Relaxed structures from a DFT study of RuCp2 adsorbed on Si(111), with one CH3 on each top Si atom

They can include metastable forms and reference structures, such as a clean host or a free molecule. Learned potentials proposed many of the starting structures, and made any amorphous part.

A slab (C19H46RuSi54), relaxed in r2SCAN+rVV10 with the first 27 atoms held:
120
Lattice="11.531 0 0 -5.7655 9.9862 0 0 0 32" pbc="T T F"
H 1.919 1.111 5
H 5.762 1.111 5
H 9.606 1.111 5
H -0.003 4.44 5
H 3.841 4.44 5
H 7.684 4.44 5
H -1.925 7.769 5
H 1.919 7.769 5
H 5.762 7.769 5
Si 1.922 1.11 6.495
Si 5.766 1.11 6.495
Si 9.609 1.11 6.495
Si 0 4.438 6.495
Si 3.844 4.438 6.495
Si 7.687 4.438 6.495
Si -1.922 7.767 6.495
Si 1.922 7.767 6.495
Si 5.766 7.767 6.495
Si 0 0 7.28
Si 3.844 0 7.28
Si 7.687 0 7.28
Si -1.922 3.329 7.28
Si 1.922 3.329 7.28
Si 5.766 3.329 7.28
Si -3.844 6.657 7.28
Si 0 6.657 7.28
Si 3.844 6.657 7.28
Si -1.922 3.328 9.628
Si 1.922 3.328 9.629
Si 5.765 3.328 9.628
Si -0.001 6.656 9.628
Si 3.842 6.657 9.628
Si 7.686 6.657 9.629
Si -5.766 9.985 9.629
Si -1.922 9.985 9.629
Si 1.922 9.984 9.628
Si 0.001 2.218 10.414
Si 3.843 2.218 10.414
Si 7.688 2.217 10.411
Si -1.922 5.547 10.414
Si 1.921 5.547 10.415
Si 5.764 5.547 10.413
Si -3.843 8.875 10.415
Si 0 8.875 10.414
Si 3.844 8.875 10.415
Si -0.001 2.216 12.763
Si 3.842 2.216 12.764
Si 7.686 2.214 12.758
Si -1.923 5.544 12.763
Si 1.921 5.544 12.766
Si 5.763 5.544 12.762
Si -3.845 8.874 12.766
Si -0.001 8.871 12.764
Si 3.842 8.872 12.765
Si 5.765 1.104 13.549
Si 7.686 4.433 13.548
Si 1.921 1.107 13.557
Si 9.608 1.105 13.551
Si -0.001 4.434 13.556
Si 3.843 4.434 13.555
Si -1.923 7.763 13.555
Si 1.922 7.763 13.558
Si 5.765 7.762 13.555
C 1.926 1.109 15.463
C 5.782 1.119 15.456
C 9.618 1.123 15.457
C -0.01 4.435 15.462
C 3.842 4.438 15.46
C 7.672 4.435 15.452
C -1.909 7.761 15.462
C 1.929 7.771 15.464
C 5.776 7.76 15.462
H 6.222 2.05 15.819
H 10.055 2.054 15.822
H -1.027 4.322 15.843
H 6.658 4.301 15.834
H 4.24 5.376 15.848
H 8.051 5.378 15.849
H -1.277 6.955 15.839
H 6.405 6.952 15.84
H 2.339 8.707 15.848
H 2.539 0.293 15.852
H 6.375 0.292 15.851
H 10.209 0.296 15.856
H 0.916 0.987 15.858
H 4.773 1.038 15.863
H 8.607 1.041 15.861
H 2.328 2.046 15.853
H 0.589 3.615 15.862
H 4.455 3.626 15.856
H 8.287 3.631 15.86
H 2.832 4.316 15.855
H 0.393 5.368 15.859
H 2.535 6.953 15.857
H -2.914 7.62 15.864
H 4.77 7.621 15.861
H 0.918 7.659 15.861
H -1.519 8.704 15.851
H 6.168 8.701 15.852
H -2.033 5.632 17.8
H 5.849 5.616 17.831
H 5.89 2.911 17.874
H 9.536 2.928 17.898
C -2.014 3.598 18.744
C 5.891 3.563 18.734
C -2.034 5.026 18.693
C 5.869 4.992 18.712
Ru 7.694 4.32 19.695
C -2.047 5.515 20.035
C 5.907 3.143 20.099
C 9.517 3.205 20.117
C 5.872 5.454 20.064
H -2.059 6.552 20.331
H 5.92 2.122 20.446
H 5.854 6.485 20.381
H 9.535 2.191 20.486
C 5.895 4.311 20.921
C -2.035 4.39 20.915
H 5.898 4.327 22
H -2.036 4.428 21.994

A slab (C19H46RuSi54), relaxed in r2SCAN+rVV10 with the first 27 atoms held:
120
Lattice="11.531 0 0 -5.7655 9.9862 0 0 0 32" pbc="T T F"
H 1.919 1.111 5
H 5.762 1.111 5
H 9.606 1.111 5
H -0.003 4.44 5
H 3.841 4.44 5
H 7.684 4.44 5
H -1.925 7.769 5
H 1.919 7.769 5
H 5.762 7.769 5
Si 1.922 1.11 6.495
Si 5.766 1.11 6.495
Si 9.609 1.11 6.495
Si 0 4.438 6.495
Si 3.844 4.438 6.495
Si 7.687 4.438 6.495
Si -1.922 7.767 6.495
Si 1.922 7.767 6.495
Si 5.766 7.767 6.495
Si 0 0 7.28
Si 3.844 0 7.28
Si 7.687 0 7.28
Si -1.922 3.329 7.28
Si 1.922 3.329 7.28
Si 5.766 3.329 7.28
Si -3.844 6.657 7.28
Si 0 6.657 7.28
Si 3.844 6.657 7.28
Si -0.001 0 9.628
Si 3.843 0 9.629
Si 7.687 0 9.629
Si -1.923 3.33 9.628
Si 1.922 3.33 9.628
Si 5.765 3.33 9.629
Si -0.001 6.658 9.629
Si 3.845 6.658 9.629
Si 7.686 6.658 9.629
Si 0 2.219 10.41
Si 3.843 2.22 10.414
Si 7.687 2.22 10.414
Si -1.923 5.548 10.414
Si 1.923 5.549 10.413
Si 5.766 5.547 10.418
Si -3.844 8.876 10.415
Si -0.001 8.877 10.415
Si 3.844 8.876 10.415
Si 0.003 2.22 12.757
Si 3.845 2.22 12.763
Si 7.687 2.218 12.763
Si -1.923 5.546 12.764
Si 1.926 5.55 12.763
Si 5.767 5.547 12.77
Si -3.844 8.874 12.765
Si -0.001 8.873 12.764
Si 3.844 8.877 12.764
Si 9.613 1.112 13.548
Si 0.004 4.439 13.544
Si 1.923 1.109 13.551
Si 5.765 1.107 13.551
Si 3.844 4.437 13.559
Si 7.689 4.435 13.562
Si -1.922 7.765 13.557
Si 1.922 7.767 13.556
Si 5.766 7.767 13.559
C -0.009 4.431 15.448
C 1.91 1.108 15.457
C 5.76 1.124 15.456
C 9.609 1.108 15.452
C 3.837 4.441 15.465
C 7.692 4.431 15.47
C -1.923 7.766 15.464
C 1.917 7.773 15.462
C 5.762 7.769 15.466
H 10.236 0.306 15.844
H 0.894 0.967 15.829
H 4.75 0.995 15.85
H 8.598 0.958 15.834
H 6.144 2.075 15.827
H 0.613 3.627 15.845
H -1.025 4.283 15.817
H 2.306 8.718 15.845
H 2.529 0.302 15.855
H 6.384 0.326 15.865
H 9.98 2.05 15.862
H 2.289 2.051 15.855
H 4.434 3.618 15.862
H 8.291 3.606 15.862
H 2.822 4.337 15.853
H 6.679 4.326 15.862
H 0.365 5.373 15.853
H 4.25 5.374 15.854
H 8.108 5.362 15.862
H -1.321 6.945 15.856
H 6.363 6.947 15.859
H 2.535 6.967 15.861
H 0.906 7.646 15.852
H -2.937 7.654 15.853
H 4.748 7.657 15.853
H -1.514 8.699 15.855
H 6.171 8.702 15.858
H 7.424 1.85 17.824
H 0.249 2.065 17.84
H 3.25 9.655 17.965
H -1.348 4.226 18.123
C 7.761 1.365 18.726
C 8.601 0.21 18.801
C -0.097 2.483 18.772
C -0.943 3.626 18.922
Ru 9.595 1.885 19.778
C 7.439 1.763 20.06
C 0.219 1.994 20.077
C 3.033 9.883 20.18
H 0.844 1.143 20.3
H 6.818 2.6 20.339
C -1.148 3.842 20.319
H 3.617 9.062 20.566
H -1.738 4.632 20.757
C 8.081 0.856 20.959
C -0.43 2.834 21.032
H 8.029 0.888 22.036
H -0.383 2.729 22.105

A slab (C19H46RuSi54), relaxed in r2SCAN+rVV10 with the first 27 atoms held:
120
Lattice="11.531 0 0 -5.7655 9.9862 0 0 0 32" pbc="T T F"
H 1.919 1.111 5
H 5.762 1.111 5
H 9.606 1.111 5
H -0.003 4.44 5
H 3.841 4.44 5
H 7.684 4.44 5
H -1.925 7.769 5
H 1.919 7.769 5
H 5.762 7.769 5
Si 1.922 1.11 6.495
Si 5.766 1.11 6.495
Si 9.609 1.11 6.495
Si 0 4.438 6.495
Si 3.844 4.438 6.495
Si 7.687 4.438 6.495
Si -1.922 7.767 6.495
Si 1.922 7.767 6.495
Si 5.766 7.767 6.495
Si 0 0 7.28
Si 3.844 0 7.28
Si 7.687 0 7.28
Si -1.922 3.329 7.28
Si 1.922 3.329 7.28
Si 5.766 3.329 7.28
Si -3.844 6.657 7.28
Si 0 6.657 7.28
Si 3.844 6.657 7.28
Si 0 0 9.629
Si 3.843 0 9.628
Si 7.687 0 9.629
Si -1.922 3.329 9.629
Si 1.922 3.328 9.628
Si 5.765 3.328 9.628
Si -3.844 6.657 9.629
Si -0.002 6.658 9.628
Si 3.843 6.657 9.628
Si 0.001 2.219 10.414
Si 3.844 2.218 10.413
Si 7.687 2.219 10.415
Si -1.922 5.547 10.415
Si 1.92 5.548 10.41
Si 5.766 5.547 10.412
Si -3.843 8.876 10.415
Si -0.001 8.877 10.414
Si 3.844 8.876 10.414
Si 0.001 2.218 12.764
Si 3.844 2.214 12.762
Si 7.685 2.218 12.765
Si -1.921 5.546 12.766
Si 1.921 5.545 12.758
Si 5.766 5.546 12.761
Si -3.842 8.875 12.765
Si 0 8.876 12.764
Si 3.843 8.876 12.764
Si 3.843 4.434 13.543
Si 1.923 7.763 13.548
Si 1.923 1.108 13.556
Si 5.766 1.108 13.559
Si 9.608 1.111 13.551
Si 0.002 4.436 13.556
Si 7.687 4.437 13.555
Si -1.92 7.765 13.557
Si 5.766 7.765 13.55
C 3.818 4.443 15.446
C 1.929 1.103 15.463
C 5.763 1.118 15.465
C 9.624 1.11 15.456
C 0.005 4.434 15.464
C 7.682 4.436 15.461
C -1.914 7.766 15.464
C 1.908 7.775 15.452
C 5.774 7.75 15.455
H 2.529 0.277 15.848
H 10.267 0.311 15.829
H 10.006 2.054 15.848
H 2.804 4.282 15.814
H 6.668 4.314 15.845
H 4.163 5.402 15.837
H 6.425 6.958 15.83
H 0.894 7.627 15.828
H 2.268 8.732 15.835
H 6.371 0.305 15.866
H 0.917 0.995 15.858
H 4.75 1.002 15.855
H 8.624 0.955 15.865
H 2.345 2.032 15.856
H 6.164 2.057 15.852
H 0.595 3.602 15.852
H 8.289 3.619 15.856
H 4.455 3.66 15.862
H -1.009 4.337 15.856
H 0.43 5.36 15.856
H 8.081 5.372 15.855
H -1.316 6.939 15.852
H 2.539 6.989 15.87
H 4.773 7.574 15.854
H -2.926 7.662 15.859
H -1.495 8.696 15.853
H 6.136 8.698 15.86
H 3.942 8.917 17.631
H 5.59 5.642 17.743
H 3.177 4.541 18.249
H 1.563 7.828 18.294
C 3.576 8.751 18.632
C 5.159 5.475 18.718
C 3.881 4.893 18.987
C 2.317 8.174 18.984
Ru 3.921 6.927 19.776
C 4.267 9.077 19.839
H 5.244 9.531 19.907
C 5.772 5.793 19.968
H 6.745 6.24 20.101
C 3.706 4.852 20.404
C 2.23 8.144 20.409
H 2.843 4.466 20.925
C 3.435 8.702 20.938
C 4.874 5.407 21.01
H 1.398 7.771 20.986
H 3.672 8.824 21.983
H 5.05 5.512 22.07
